Relaxed point defects in K2HgSnSe4 (I-42m)

Each is one defect in a periodic cell, named by the atoms that it adds and removes. Nearby atoms may have rearranged, and its site needn't be the most stable one. Unless it was free, the lattice is the bulk crystal's, which may come from another functional.

K in place of one Se atom (Hg6K13Se23Sn6, charge -3), relaxed in r2SCAN+rVV10:
48
Lattice="8.0074 -8.0074 0 4.0037 -4.0037 10.4911 -4.0037 -12.0111 3.497" pbc="T T T"
Se 1.789 -6.367 1.491
Se 6.435 -9.527 2.105
K 3.951 -15.777 3.381
K 0.237 -12.057 3.395
Hg 4.231 -11.927 3.432
Sn 0.082 -7.587 3.399
K 3.932 -8.016 3.504
Hg 4.019 -4.124 3.498
K 0.014 -3.986 3.495
Hg -3.244 -11.971 3.753
Se 9.368 -9.387 4.938
Se 1.533 -17.38 5.053
Se -1.281 -14.589 5.109
Se 1.353 -9.437 5.143
Se 6.356 -6.643 5.21
K 6.204 -17.692 5.38
Se 2.613 -13.362 5.375
Se 5.38 -10.603 5.429
Se 2.472 -5.42 5.356
Se 6.219 -14.516 5.54
Sn 3.938 -19.752 6.787
Hg 7.847 -8.193 6.784
Hg 0.277 -7.548 6.776
K 7.968 -11.919 7.005
K 3.888 -8.132 6.975
K 0.122 -12.167 7.11
Sn 4.006 -12.036 7.07
Sn 3.903 -4.099 7.094
K 3.701 -15.962 7.194
Se 5.384 -5.647 8.376
Se 10.549 -10.659 8.608
Se 5.361 -13.451 8.705
Se 2.61 -10.682 8.727
Se 6.504 -17.503 8.826
Se 6.633 -9.427 8.819
Se 1.275 -14.679 8.93
Se 9.443 -14.634 8.93
Sn 7.922 -16.115 10.373
Sn 8.032 -8.039 10.44
K 7.841 -20.144 10.482
K 3.888 -16.112 10.508
K 8.222 -12.058 10.529
K 4.045 -7.881 10.521
Hg 4.189 -12.068 10.689
Se 9.4 -17.458 11.992
Se 6.612 -14.697 12.054
Se 5.369 -18.654 12.291
Se 2.582 -13.414 12.438

K in place of one Se atom (Hg6K13Se23Sn6, charge +2, atomic moments summing to 0.6 μB), relaxed in r2SCAN+rVV10:
48
Lattice="8.0074 -8.0074 0 4.0037 -4.0037 10.4911 -4.0037 -12.0111 3.497" pbc="T T T"
Se 1.443 -6.552 1.948
Se 6.602 -9.387 2.069
K 3.953 -15.57 3.431
K 0.381 -12.092 3.43
Sn 0.058 -15.934 3.49
Sn 0.01 -7.957 3.505
Hg 4.205 -11.882 3.553
K 4.028 -7.918 3.577
K 0.057 -3.977 3.572
K -2.919 -10.899 4.042
Se 1.511 -17.346 5.071
Se -1.318 -14.531 5.146
Se 1.347 -9.46 5.085
Se 6.581 -14.708 5.203
Se 2.68 -13.316 5.41
Se 2.617 -5.355 5.384
Se 5.47 -10.51 5.465
Hg 0.092 -16.036 7.008
K 8.034 -11.998 7.037
Sn 4.049 -11.932 7.046
Hg -0.203 -8.381 6.956
Hg 8.009 -8.119 7.016
K 3.944 -7.981 7.044
Sn 4.054 -19.92 7.147
K 3.905 -15.921 7.096
K 0.119 -12.112 7.097
Se 5.469 -21.416 8.648
Se 5.438 -13.39 8.607
Se 5.366 -5.403 8.643
Se 2.587 -18.592 8.748
Se 2.639 -10.591 8.699
Se 10.641 -10.644 8.719
Se 9.271 -14.656 8.778
Se 1.43 -14.571 8.916
Se 6.636 -9.377 8.931
Se 6.554 -17.436 8.984
Hg 11.044 -13.062 10.017
Sn 0.016 -15.966 10.497
Sn 7.984 -15.973 10.547
K 3.983 -15.944 10.543
K 0.039 -12.017 10.541
Hg 4.165 -11.967 10.5
K 7.872 -11.934 10.559
K 4.103 -8.175 10.561
Se 9.464 -17.323 12.093
Se 6.671 -14.553 12.184
Se 5.412 -18.594 12.276
Se 2.638 -13.342 12.359

K in place of one Se atom (Hg6K13Se23Sn6, charge -2, atomic moments summing to 0.7 μB), relaxed in r2SCAN+rVV10:
48
Lattice="8.0074 -8.0074 0 4.0037 -4.0037 10.4911 -4.0037 -12.0111 3.497" pbc="T T T"
Se 1.588 -6.459 1.583
Se 6.446 -9.503 2.106
K 3.938 -15.822 3.359
K 0.179 -12.081 3.368
Hg 4.227 -11.886 3.385
Sn 0.09 -7.735 3.39
K 8.024 -11.963 3.514
K 3.967 -7.978 3.52
Hg 4.026 -4.102 3.547
Hg -3.285 -11.936 3.798
Se 9.341 -9.399 5.022
Se 1.5 -17.382 5.087
Se 1.365 -9.436 5.101
Se -1.303 -14.598 5.157
Se 6.417 -14.546 5.318
Se 2.616 -13.376 5.31
Se 6.374 -6.656 5.274
Se 5.388 -10.583 5.38
Se 2.5 -5.41 5.379
K 6.211 -17.722 5.457
Hg 0.349 -7.591 6.826
Sn 3.949 -19.765 6.859
Hg 7.878 -8.15 6.878
Sn 3.989 -12.016 6.981
K 7.995 -11.866 7.007
K 3.941 -8.11 7.002
K 0.104 -12.255 7.104
Sn 3.922 -4.085 7.126
K 3.691 -15.953 7.155
Se 5.402 -5.613 8.43
Se 5.389 -13.46 8.564
Se 10.564 -10.641 8.633
Se 2.59 -10.689 8.662
Se 6.527 -17.469 8.767
Se 9.447 -14.588 8.941
Se 6.598 -9.439 8.937
Se 1.311 -14.669 8.968
Sn 7.916 -16.089 10.361
K 7.816 -20.124 10.457
K 3.916 -16.154 10.475
Hg 4.102 -12.139 10.528
K 4.018 -7.839 10.548
K 8.211 -12.037 10.554
Se 9.372 -17.456 11.964
Se 6.585 -14.68 12.031
Se 5.361 -18.656 12.301
Se 2.594 -13.392 12.43
Sn 4.029 -20.021 13.977

K in place of one Hg atom (Hg5K13Se24Sn6, charge -1), loosely relaxed in r2SCAN+rVV10:
48
Lattice="8.0074 -8.0074 0 4.0037 -4.0037 10.4911 -4.0037 -12.0111 3.497" pbc="T T T"
K 0.013 -0.012 0.004
Se 5.407 -5.411 1.551
Se 2.595 -2.603 1.633
Se 1.374 -6.61 1.874
Se 6.482 -9.528 2.155
K 4.001 -16.024 3.498
Hg 4.065 -12.067 3.513
K -0.04 -12.014 3.496
Sn -0.033 -8.003 3.495
K 4.011 -7.958 3.523
K 0.021 -4.012 3.526
Se 1.403 -9.411 5.059
Se 9.407 -9.408 5.11
Se 6.614 -14.634 5.151
Se 6.635 -6.634 5.157
Se 2.583 -5.411 5.318
Se 2.584 -13.408 5.381
Se 5.372 -10.618 5.395
Se 5.523 -18.488 5.648
Sn 4.003 -20.014 6.986
Hg 0.053 -16.063 6.994
K 3.953 -16.022 7.024
K 0.003 -12.032 7.024
Sn 3.976 -12.003 7.008
K 8 -12.006 6.955
Hg 0.066 -8.066 7.004
Hg 8.055 -8.057 6.992
K 3.992 -8.017 6.961
Sn 3.995 -3.998 6.955
Se 10.518 -10.518 8.349
Se 5.503 -5.501 8.294
Se 5.406 -13.424 8.577
Se 2.61 -10.623 8.668
Se 1.403 -14.591 8.821
Se 6.629 -17.37 8.884
Se 9.423 -14.577 8.887
Se 6.58 -9.408 8.894
K 4.016 -16.003 10.457
Sn 8.01 -15.978 10.508
Hg 4.056 -12.078 10.498
K -0.013 -12.002 10.453
K 8.023 -12.016 10.489
K 3.997 -7.966 10.492
Sn 7.982 -7.988 10.479
Se 9.419 -17.42 12.075
Se 6.622 -14.615 12.162
Se 5.397 -18.594 12.392
Se 2.569 -13.423 12.377

K in place of one Sn atom (Hg6K13Se24Sn5, charge -3), relaxed in r2SCAN+rVV10:
48
Lattice="8.0074 -8.0074 0 4.0037 -4.0037 10.4911 -4.0037 -12.0111 3.497" pbc="T T T"
Hg 8.007 -8.041 0.278
Se 6.312 -9.689 1.531
Se 5.395 -5.405 1.609
Se 2.64 -2.649 1.681
Se 1.372 -6.614 1.909
K 3.998 -16.034 3.486
Hg 4.062 -12.074 3.469
K -0.07 -12.031 3.481
K 8.043 -11.901 3.499
Sn -0.08 -8.051 3.482
K 4.124 -7.977 3.493
K 8.001 -8.046 3.454
Se 5.645 -18.362 5.028
Se 1.444 -9.415 5.005
Se 6.621 -14.579 5.097
Se 5.391 -10.599 5.345
Se 2.588 -13.405 5.375
Se 2.588 -5.399 5.439
Hg 0.053 -8.083 6.937
K 4.036 -16.173 6.996
K -0.145 -11.986 7.002
Sn 3.987 -11.992 6.969
K 8.046 -11.911 7.024
K 4.083 -7.95 7.023
Hg 0.077 -16.075 7.076
Se 5.419 -13.427 8.506
Se 2.607 -10.601 8.589
Se 9.387 -14.616 8.719
Se 5.342 -5.348 8.715
Se 10.622 -10.629 8.787
Se 5.643 -21.644 8.928
Se 2.4 -18.404 8.936
Se 6.637 -17.363 8.923
Se 1.407 -14.583 8.934
Se 6.577 -9.419 8.901
Hg 4.03 -20.016 10.183
K 7.914 -20.042 10.529
K 3.958 -16.095 10.531
Sn 8.089 -15.904 10.497
Hg 4.062 -12.067 10.456
K 7.995 -12.016 10.481
K 4.015 -7.969 10.478
Sn 7.994 -8.012 10.45
Sn -0.04 -15.966 10.585
Se 9.408 -17.454 12.046
Se 6.574 -14.649 12.131
Se 2.604 -13.389 12.237
Se 5.403 -18.596 12.417

K in place of one Sn atom (Hg6K13Se24Sn5, charge -2, atomic moments summing to 0.7 μB), loosely relaxed in r2SCAN+rVV10:
48
Lattice="8.0074 -8.0074 0 4.0037 -4.0037 10.4911 -4.0037 -12.0111 3.497" pbc="T T T"
Hg 7.985 -8.022 0.279
Se 6.337 -9.646 1.53
Se 5.414 -5.425 1.588
Se 2.623 -2.631 1.671
Se 1.379 -6.605 1.896
K 4.01 -16.021 3.481
Hg 4.056 -12.073 3.475
K -0.06 -12.018 3.48
K 8.031 -11.92 3.499
K 8.002 -8.065 3.548
Sn -0.063 -8.036 3.474
K 4.103 -7.99 3.488
Se 5.599 -18.395 5.044
Se 1.431 -9.421 5.007
Se 6.615 -14.594 5.096
Se 2.589 -13.405 5.367
Se 5.4 -10.595 5.353
Se 2.585 -5.404 5.367
Hg 0.052 -8.084 6.941
K 4.037 -16.156 6.995
Hg 0.081 -16.074 7.013
K -0.122 -11.984 7
Sn 3.988 -11.999 6.967
K 7.99 -12.02 7.018
K 4.01 -7.989 7.016
Se 5.406 -13.437 8.517
Se 2.61 -10.605 8.59
Se 10.641 -10.646 8.619
Se 9.388 -14.62 8.731
Se 5.333 -5.335 8.674
Se 6.627 -17.383 8.912
Se 1.413 -14.581 8.863
Se 6.586 -9.418 8.915
Se 2.387 -18.39 9.029
Se 5.626 -21.622 9.133
Hg 3.986 -19.97 10.325
K 8.028 -19.985 10.518
Sn 0.015 -16.019 10.474
K 4.001 -16.02 10.523
Sn 8.072 -15.921 10.486
Hg 4.06 -12.062 10.459
K 7.977 -12.024 10.472
K 4.008 -7.978 10.474
Sn 7.997 -8.009 10.47
Se 9.423 -17.426 12.052
Se 6.592 -14.642 12.131
Se 2.608 -13.391 12.251
Se 5.412 -18.598 12.433

Hg in place of one Se atom (Hg7K12Se23Sn6, charge +2), relaxed in r2SCAN+rVV10:
48
Lattice="8.0074 -8.0074 0 4.0037 -4.0037 10.4911 -4.0037 -12.0111 3.497" pbc="T T T"
Se 6.568 -9.444 1.943
Se 1.298 -6.69 2.057
Se -1.735 -9.681 2.505
K 3.876 -15.613 3.464
K 0.303 -12.143 3.463
Hg 4.139 -11.939 3.541
K 4.003 -7.992 3.549
K 8.005 -12.008 3.551
Sn -0.11 -8.084 3.679
Hg 5.284 -18.639 4.765
Se 1.465 -17.371 5.011
Se -1.353 -14.586 5.097
Se 1.365 -9.477 5.195
Se 6.574 -14.652 5.288
Se 2.6 -5.382 5.306
Se 2.63 -13.35 5.403
Se 5.455 -10.534 5.425
Sn 4.046 -19.922 6.893
Hg 0.08 -16.049 6.943
Hg 8.01 -8.099 6.889
K 3.947 -15.951 7.046
K 0.076 -12.039 7.043
Sn 4.025 -11.958 6.992
K 8.05 -12.018 7.001
K 3.94 -7.992 6.999
Hg 7.99 -16.157 7.102
Se 5.452 -21.352 8.46
Se 2.642 -18.599 8.548
Se 5.398 -5.43 8.493
Se 5.437 -13.388 8.581
Se 2.639 -10.629 8.693
Se 1.422 -14.567 8.834
Se 9.392 -14.606 8.908
Se 6.602 -9.414 8.857
Se 6.574 -17.418 8.981
Hg 11.463 -12.69 10.149
Hg 4.473 -11.674 10.344
Sn 0.009 -15.985 10.393
K 3.977 -15.896 10.528
K 0.054 -12.034 10.53
K 8.001 -11.979 10.526
K 4.047 -8.071 10.527
Sn 7.99 -15.981 10.557
Se 6.639 -22.649 12.101
Se 9.445 -17.374 12.111
Se 5.362 -18.625 12.212
Se 6.633 -14.571 12.188
Sn 4.017 -19.974 13.912

Hg in place of one Se atom (Hg7K12Se23Sn6, charge -2), relaxed in r2SCAN+rVV10:
48
Lattice="8.0074 -8.0074 0 4.0037 -4.0037 10.4911 -4.0037 -12.0111 3.497" pbc="T T T"
Se 2.59 -10.497 1.739
Se 6.566 -9.424 1.876
Se 1.413 -6.562 1.87
K 4.041 -15.858 3.378
K 0.15 -11.977 3.396
Hg 4.197 -11.884 3.361
Sn 0.006 -15.981 3.515
K 7.947 -11.983 3.518
Sn -0.006 -7.983 3.463
K 4.035 -8.006 3.524
Hg 4.007 -4.092 3.56
Hg -3.814 -11.994 3.693
Se 1.431 -9.382 5.036
Se 1.444 -17.384 5.1
Se 6.606 -14.653 5.109
Se -1.362 -14.591 5.171
Se 9.335 -9.518 5.185
Hg 5.781 -18.311 5.288
Se 2.627 -13.39 5.292
Se 5.418 -10.576 5.439
Se 6.367 -6.629 5.419
Se 2.569 -5.386 5.421
Sn 3.976 -12.023 6.947
K 3.75 -15.965 7.013
K 0.092 -12.257 7.011
Hg 7.932 -8.134 6.979
Sn 3.952 -19.844 7.083
K 8.029 -12.017 7.055
Hg 0.213 -7.981 7.054
K 3.912 -8.017 7.081
Sn 3.97 -4.006 7.091
Se 6.362 -17.67 7.919
Se 5.404 -13.458 8.516
Se 2.598 -10.668 8.622
Se 1.373 -14.618 8.961
Se 9.372 -14.622 8.954
Se 6.581 -9.43 8.997
K 7.838 -19.939 10.391
Sn 7.743 -16.22 10.45
K 4.086 -16.134 10.416
Hg 4.105 -12.09 10.474
K 8.078 -12.088 10.552
K 3.924 -7.928 10.552
Se 1.408 -17.407 12.143
Se 9.494 -17.444 12.124
Se 6.636 -22.61 12.212
Se 2.626 -13.392 12.298
Se 5.387 -18.615 12.361

Hg in place of one Se atom (Hg7K12Se23Sn6, charge -4), relaxed in r2SCAN+rVV10:
48
Lattice="8.0074 -8.0074 0 4.0037 -4.0037 10.4911 -4.0037 -12.0111 3.497" pbc="T T T"
Se 2.341 -10.502 1.898
Se 1.399 -6.57 1.919
Se 6.303 -9.614 2.155
Hg 4.091 -11.909 3.312
K 3.994 -15.849 3.44
K 0.009 -12.061 3.444
K 7.977 -12.014 3.487
K 3.93 -7.998 3.544
Hg 4.046 -4.145 3.526
Sn -0.043 -7.965 3.563
Hg -3.503 -12.055 3.717
Se 1.503 -17.422 5.033
Se 9.349 -9.456 5.007
Se -1.336 -14.63 5.106
Se 1.375 -9.402 5.14
Se 6.652 -14.519 5.198
Se 6.455 -6.662 5.215
Hg 5.896 -17.946 5.306
Se 2.606 -5.36 5.343
Se 2.573 -13.426 5.412
Se 5.364 -10.634 5.402
Sn 3.931 -19.888 6.774
Hg 7.991 -8.078 6.85
Sn 3.975 -12.024 6.995
K 8.054 -11.885 6.966
K 4.012 -8.052 6.977
K 3.866 -16.027 7.107
K -0.013 -12.089 7.053
Sn 3.993 -4.013 7.077
Hg 0.149 -8.006 7.179
Se 9.69 -14.331 8.465
Se 5.446 -13.423 8.57
Se 6.532 -17.482 8.741
Se 2.625 -10.637 8.675
Se 1.4 -14.585 8.921
Se 6.598 -9.442 8.931
K 7.941 -19.976 10.447
K 4.064 -16.034 10.451
Sn 8.039 -15.822 10.479
Hg 4.116 -12.09 10.533
K 8.245 -12.145 10.501
K 3.888 -7.745 10.491
Se 1.556 -17.538 11.823
Se 6.616 -22.524 12.039
Se 9.456 -17.541 12.161
Se 5.384 -18.631 12.316
Se 2.597 -13.359 12.375
Sn 4.033 -20.03 13.957

Hg in place of one K atom (Hg7K11Se24Sn6, charge +1), relaxed in r2SCAN+rVV10:
48
Lattice="8.0074 -8.0074 0 4.0037 -4.0037 10.4911 -4.0037 -12.0111 3.497" pbc="T T T"
Se 2.643 -2.659 1.551
Se 6.544 -9.44 1.894
Se 1.327 -6.613 1.999
Hg 3.968 -17.255 3.523
Hg 3.991 -12.213 3.493
K 7.896 -12.008 3.512
K 0.01 -11.949 3.474
K 3.941 -8.082 3.525
Sn 7.944 -8.049 3.54
Sn -0.206 -7.931 3.615
Se 1.695 -17.289 4.868
Se 9.384 -9.451 5.087
Se 1.29 -9.368 5.086
Se 6.568 -6.604 5.104
Se 6.563 -14.505 5.268
Se 5.334 -10.581 5.34
Se 2.64 -5.416 5.294
Se 5.426 -18.774 5.434
Se 2.494 -13.37 5.39
K 4.031 -15.977 6.861
Sn 3.918 -11.956 6.94
Sn 4.027 -4.035 6.938
K 7.979 -11.977 6.961
K 3.962 -8.028 6.985
Hg 8.034 -15.989 7.051
Hg -0.166 -15.708 7.078
K -0.004 -11.915 7.088
Se 5.373 -13.36 8.532
Se 10.576 -10.774 8.565
Se 2.602 -10.607 8.685
Se 6.586 -17.354 8.894
Se 1.411 -14.559 8.89
Se 9.419 -14.559 8.902
Se 6.648 -9.401 8.885
Hg 4.438 -11.684 10.34
Hg 4.04 -19.982 10.448
K 4.032 -15.897 10.421
Sn 7.985 -15.946 10.511
K 8.077 -11.995 10.507
K 3.996 -8.073 10.483
Hg 4.108 -4.523 10.499
K 7.914 -19.961 10.622
Se 1.493 -17.451 11.989
Se 9.4 -17.385 12.054
Se 6.588 -14.577 12.154
Se 5.393 -18.505 12.256
Se 2.197 -13.234 12.611
Sn 4.112 -19.955 13.868

Sn in place of one Se atom (Hg6K12Se23Sn7, charge -2), relaxed in r2SCAN+rVV10:
48
Lattice="8.0074 -8.0074 0 4.0037 -4.0037 10.4911 -4.0037 -12.0111 3.497" pbc="T T T"
Se 2.65 -2.668 1.689
Se 1.402 -6.551 1.851
Se 6.464 -9.531 1.982
Hg 4.378 -11.681 3.298
K 4.005 -15.655 3.388
K 0.366 -11.949 3.432
K 8.012 -11.985 3.509
K 3.962 -7.979 3.512
Sn -0.016 -7.909 3.493
Sn 7.778 -7.921 3.455
Hg 4.024 -4.156 3.598
Hg -2.93 -12.278 3.761
Se 1.403 -9.342 5.04
Se 1.44 -17.378 5.098
Se 6.662 -14.495 5.128
Se 9.28 -9.407 5.054
Se 2.638 -13.361 5.32
Se 6.401 -6.666 5.307
Sn 5.238 -18.099 5.412
Se 5.413 -10.568 5.499
Se 2.549 -5.384 5.452
K 0.087 -12.316 6.969
Sn 3.964 -12.023 6.99
Hg 7.911 -8.158 6.971
K 3.827 -8.066 7.028
Hg 0.093 -7.949 7.049
K 3.655 -15.829 7.122
K 8.061 -11.964 7.07
Sn 3.937 -4.018 7.152
Se 6.386 -17.81 7.821
Se 5.476 -5.585 8.435
Se 5.411 -13.441 8.567
Se 2.567 -10.699 8.672
Se 9.356 -14.649 8.918
Se 1.324 -14.619 9.013
Se 6.572 -9.466 8.961
K 7.8 -19.987 10.411
Sn 7.707 -16.219 10.411
K 4.072 -16.114 10.436
Hg 4.079 -12.127 10.521
K 8.186 -12.085 10.538
K 3.913 -7.953 10.516
Sn 7.997 -8.024 10.495
Se 9.461 -17.413 12.066
Se 6.614 -14.479 12.171
Se 6.706 -22.637 12.295
Se 5.333 -18.635 12.33
Se 2.594 -13.375 12.398

Sn in place of one Se atom (Hg6K12Se23Sn7, charge -1, atomic moments summing to 0.5 μB), loosely relaxed in r2SCAN+rVV10:
48
Lattice="8.0074 -8.0074 0 4.0037 -4.0037 10.4911 -4.0037 -12.0111 3.497" pbc="T T T"
Sn 3.992 -3.993 0.019
Se 1.397 -6.577 1.844
Se 6.499 -9.476 2.006
K 3.973 -15.881 3.432
K 0.096 -12.043 3.441
Hg 4.134 -11.983 3.433
K 8.014 -11.969 3.497
Hg -3.549 -11.88 3.544
Sn -0.005 -7.959 3.461
K 4.023 -7.968 3.5
Sn 7.953 -7.961 3.481
Hg 4.026 -4.083 3.537
Se 1.431 -9.39 5.018
Se 1.443 -17.391 5.091
Se 6.636 -14.564 5.103
Se 9.348 -9.456 5.13
Se -1.357 -14.603 5.174
Se 2.608 -13.381 5.33
Se 6.51 -6.671 5.252
Sn 5.623 -18.329 5.423
Se 5.385 -10.599 5.37
Se 2.545 -5.421 5.364
Hg 0.089 -8.012 6.943
Sn 3.986 -11.996 6.977
K 7.996 -11.954 7.001
K 3.96 -8.06 6.992
Hg 7.951 -8.139 6.998
Sn 3.928 -4.045 7.035
K 3.794 -15.941 7.092
K 0.074 -12.17 7.081
Se 5.409 -13.432 8.54
Se 5.379 -5.517 8.49
Se 10.578 -10.657 8.635
Se 2.603 -10.644 8.646
Se 6.573 -17.422 8.762
Se 9.38 -14.614 8.847
Se 1.355 -14.631 8.944
Se 6.561 -9.437 8.977
Sn 7.946 -16.035 10.426
K 7.866 -20.074 10.479
K 3.957 -16.113 10.479
Hg 4.071 -12.101 10.476
K 8.137 -12.049 10.532
K 3.967 -7.86 10.528
Se 9.379 -17.448 11.997
Se 6.58 -14.651 12.082
Se 2.6 -13.386 12.347
Se 5.361 -18.633 12.354

Sn in place of one K atom (Hg6K11Se24Sn7, charge +3), loosely relaxed in r2SCAN+rVV10:
48
Lattice="8.0074 -8.0074 0 4.0037 -4.0037 10.4911 -4.0037 -12.0111 3.497" pbc="T T T"
Se 5.634 -5.639 1.541
Se 6.564 -9.428 1.862
Se 1.266 -6.59 2.029
Sn 3.725 -17.286 3.344
K 0.08 -11.942 3.435
Sn 0.338 -16.102 3.504
Hg 4.033 -12.142 3.547
K 7.839 -11.961 3.537
K 3.891 -8.042 3.534
Sn -0.303 -7.891 3.602
Se -1.231 -14.656 4.904
Se 5.298 -18.565 5.142
Se 1.198 -9.308 5.066
Se 6.439 -14.478 5.242
Se 5.367 -10.459 5.429
Se 2.614 -5.302 5.355
Se 2.53 -13.223 5.473
Hg 7.498 -8.489 6.663
Sn 3.93 -19.9 6.894
K 3.932 -15.881 6.872
Hg 7.9 -15.921 7.043
K 7.974 -12.08 6.987
Sn 3.934 -11.84 7.034
K -0.016 -11.715 6.968
K 3.746 -7.968 6.987
Hg -0.393 -15.513 7.147
Se 5.405 -21.335 8.393
Se 2.586 -18.571 8.599
Se 5.367 -13.306 8.577
Se 10.625 -10.861 8.594
Se 1.428 -14.489 8.825
Se 2.586 -10.525 8.752
Se 6.516 -17.332 8.9
Se 9.386 -14.574 8.901
Se 6.796 -9.392 8.942
K -0.053 -11.931 10.325
Sn 0.186 -16.033 10.395
K 4.051 -15.796 10.365
Hg 4.35 -11.731 10.415
Hg 4.072 -4.848 10.384
Sn 7.966 -15.976 10.513
K 7.96 -12.115 10.534
K 4.038 -8.184 10.507
Se 1.609 -17.511 11.927
Se 9.386 -17.373 12.087
Se 6.569 -14.633 12.185
Se 2.112 -13.231 12.545
Se 6.469 -19.079 13.003

Sn in place of one K atom (Hg6K11Se24Sn7, charge +1), loosely relaxed in r2SCAN+rVV10:
48
Lattice="8.0074 -8.0074 0 4.0037 -4.0037 10.4911 -4.0037 -12.0111 3.497" pbc="T T T"
Se 6.543 -9.393 1.913
Se 1.328 -6.588 1.931
Sn 3.983 -16.79 3.474
Hg 4.06 -12.172 3.506
K 0.095 -12.032 3.461
K 7.941 -11.998 3.512
Sn -0.103 -7.988 3.522
K 3.951 -7.974 3.525
Sn 7.934 -7.933 3.495
Se 1.463 -17.434 5.05
Se -1.354 -14.649 5.114
Se 6.52 -14.622 5.147
Se 1.353 -9.375 5.073
Se 5.33 -18.618 5.247
Se 2.565 -13.388 5.396
Se 5.366 -10.578 5.365
Se 2.614 -5.303 5.417
K 4.003 -15.951 6.952
Hg 8.024 -15.976 6.996
Hg 0.015 -15.909 7.028
Sn 3.959 -11.96 6.981
K 7.98 -11.953 6.987
K -0.005 -11.887 6.974
K 3.963 -8.002 6.982
Se 5.422 -21.354 8.487
Se 5.38 -13.37 8.577
Se 2.607 -18.569 8.662
Se 2.591 -10.587 8.652
Se 6.646 -9.373 8.836
Se 6.6 -17.354 8.868
Se 1.438 -14.53 8.875
Se 9.412 -14.544 8.859
Hg 4.125 -19.997 10.47
K 8.019 -19.933 10.486
Sn 0.075 -15.942 10.486
K 4.08 -15.942 10.464
Sn 8.006 -15.949 10.483
K 7.941 -12.009 10.499
Hg 4.102 -11.945 10.475
K 4.023 -8.092 10.47
Hg 4.083 -4.511 10.493
Se 1.497 -17.437 11.999
Se 9.423 -17.384 12.039
Se 6.691 -22.634 12.228
Se 6.635 -14.602 12.16
Se 5.528 -18.661 12.386
Se 2.502 -13.421 12.404
Sn 4.051 -20.018 13.953

Sn in place of one K atom (Hg6K11Se24Sn7, charge +2, atomic moments summing to 0.7 μB), loosely relaxed in r2SCAN+rVV10:
48
Lattice="8.0074 -8.0074 0 4.0037 -4.0037 10.4911 -4.0037 -12.0111 3.497" pbc="T T T"
Se 6.515 -9.403 1.924
Se 1.364 -6.558 1.926
Sn 3.979 -17.002 3.473
Hg 4.062 -12.2 3.515
K 0.093 -12.016 3.474
K 7.935 -11.996 3.51
Sn -0.055 -7.972 3.518
K 3.953 -7.984 3.534
Sn 7.91 -7.939 3.501
Se 1.488 -17.394 5.02
Se -1.373 -14.64 5.107
Se 6.512 -14.631 5.113
Se 1.358 -9.364 5.088
Se 5.335 -18.642 5.249
Se 2.553 -13.364 5.412
Se 5.377 -10.558 5.353
Se 2.616 -5.309 5.39
Hg 8.004 -15.977 7.003
K 4.012 -15.945 6.977
Hg -0.027 -15.829 7.032
K -0.006 -11.883 6.979
Sn 3.971 -11.934 6.969
K 7.972 -11.944 6.984
K 3.969 -7.999 6.975
Se 5.414 -21.355 8.477
Se 5.377 -13.351 8.575
Se 2.605 -10.57 8.65
Se 2.616 -18.564 8.67
Se 6.647 -9.369 8.825
Se 6.601 -17.346 8.877
Se 1.427 -14.523 8.889
Se 9.396 -14.528 8.851
Hg 4.152 -19.999 10.471
K 8.028 -19.929 10.484
Sn 0.076 -15.964 10.479
K 4.071 -15.921 10.471
Sn 8.001 -15.927 10.491
K 7.925 -12.005 10.508
Hg 4.148 -11.862 10.45
K 4.021 -8.123 10.452
Hg 4.07 -4.691 10.506
Se 1.51 -17.448 11.998
Se 9.426 -17.361 12.028
Se 6.668 -22.673 12.222
Se 6.625 -14.599 12.183
Se 5.554 -18.661 12.409
Se 2.499 -13.38 12.424
Sn 4.028 -19.998 13.94

Sn in place of one Hg atom (Hg5K12Se24Sn7, charge +2), loosely relaxed in r2SCAN+rVV10:
48
Lattice="8.0074 -8.0074 0 4.0037 -4.0037 10.4911 -4.0037 -12.0111 3.497" pbc="T T T"
Se 5.397 -5.404 1.528
Se 2.615 -2.625 1.617
Se 6.658 -9.348 1.694
Se 1.354 -6.631 1.919
K 3.996 -15.799 3.495
K 0.184 -12.027 3.496
Hg 4.079 -12.034 3.533
Sn -0.047 -8.022 3.538
K 3.97 -8.008 3.491
Sn 7.995 -8 3.518
K -0.024 -4.055 3.493
Se 1.398 -9.41 5.113
Se 5.344 -18.667 5.196
Se 6.616 -14.64 5.2
Se 2.6 -13.395 5.399
Se 5.421 -10.575 5.396
Se 2.591 -5.398 5.394
Sn 3.974 -3.983 6.944
Hg 0.062 -16.073 6.966
K 4.004 -15.997 6.981
K 7.965 -12.063 6.999
K 0.035 -11.985 6.985
Sn 3.998 -11.986 7.002
Hg 0.067 -8.056 7.041
K 3.937 -8.045 7.002
Se 5.433 -21.446 8.494
Se 2.605 -18.617 8.587
Se 5.378 -13.429 8.587
Se 2.605 -10.644 8.666
Se 5.35 -5.349 8.718
Se 10.654 -10.656 8.796
Se 6.608 -9.387 8.792
Se 6.605 -17.398 8.896
Se 1.389 -14.604 8.899
Se 9.424 -14.569 8.924
Hg 4.083 -20.09 10.44
Sn 7.985 -7.987 10.433
K 4.047 -15.953 10.502
Sn 8.004 -15.981 10.51
Hg 4.021 -12.094 10.523
K 0.046 -11.964 10.499
K 7.794 -11.999 10.483
K 4.023 -8.19 10.484
Sn 4.016 -4.015 10.469
Se 9.422 -17.388 12.09
Se 6.641 -14.61 12.172
Se 5.385 -18.616 12.295
Se 2.548 -13.443 12.433
